Tetragonal ZrVP from first principles

This crystal was derived from ZrVSb (I4/mmm; itself a constructed crystal) by replacing Sb by P.

How was it computed?
The geometry is from r2SCAN (our DFT code, 500 eV cutoff) under symmetry constraints. Values from the hybrid HSE06 (our DFT code), PBEsol (our DFT code) and the machine-learned potential SevenNet-l3i5 follow a separate relaxation.

Computing times, on virtual CPUs of a shared Intel Xeon server
Method | k-points | One run
r2SCAN (our DFT code) | 9×9×9 | 86 s on 1 CPU
PBEsol (our DFT code) | 9×9×9 | 82 s on 1 CPU
MGGAC (VASP) | 9×9×9 | not given
r2SCAN+D3(BJ)-ATM (our DFT code) | 9×9×9 | 73 s on 1 CPU
HSE06 (our DFT code) | 7×7×7 | 61 s on 4 CPUs
SevenNet-l3i5 | n/a | 1.4 s on 1 CPU
PBEsol+DMFT (w2dynamics) | 10×10×10 | not given
One run is the wall time to compute the 6-atom cell from scratch, at fixed geometry with those k-points, plus any analysis of its bands, orbitals and charges, which differs between methods. DMFT's k-points and times are for primitive cells, which can have fewer atoms, and one run covers its bands and all the iterations of its loop.

The formation energy's elemental references include orthorhombic P. HSE06 tends to make a metal's bands too wide and its moments too large, so a GGA is often nearer to measurement. The density of states is a broadened average over interpolated bands, and can be 20% or more from the value at the Fermi level itself.

What does the calculation predict?
Formation energy (eV/atom): r2SCAN gives −1.215, HSE06 gives −1.309, PBEsol gives −1.194, SevenNet-l3i5 gives −1.141
Volume per atom (Å³): r2SCAN gives 15.43, HSE06 gives 15.20, PBEsol gives 15.04, SevenNet-l3i5 gives 15.48
Bulk modulus (GPa): PBEsol gives 187, SevenNet-l3i5 gives 181
Density of states at E_F (states/eV per atom): r2SCAN gives 0.53, HSE06 gives 0.38, PBEsol gives 0.60
Shear modulus (GPa): PBEsol gives 92, SevenNet-l3i5 gives 72
Highest phonon at Γ (cm⁻¹): r2SCAN gives 379, HSE06 gives 393, PBEsol gives 383, SevenNet-l3i5 gives 403

It has no band gap in r2SCAN, and the states at the Fermi level are mainly V d and Zr d. It has none in HSE06 either. Dynamical mean-field theory (PBEsol+DMFT in w2dynamics; U = 4.9 eV and J = 0.64 eV on V d; a static U of 2 eV on P p) describes the paramagnet at 600 K. Such results depend on U and J, and some true Mott insulators stay metals. The paramagnet is a Fermi liquid. It has a mass enhancement of 1.2 and no large unscreened d moment.

What is known of its stability?
At 0 K, r2SCAN finds no imaginary vibration at the zone centre.

Where are the atoms?
The crystal is tetragonal (I4/mmm). Its primitive cell in fractional coordinates:
a, b, c = 3.65, 3.65, 7.413 Å; α, β, γ = 104.25°, 104.25°, 90°
V 0 0.5 0
V 0.5 0 0
Zr 0.8259 0.8259 0.6517
Zr 0.1741 0.1741 0.3483
P 0.6243 0.6243 0.2486
P 0.3757 0.3757 0.7514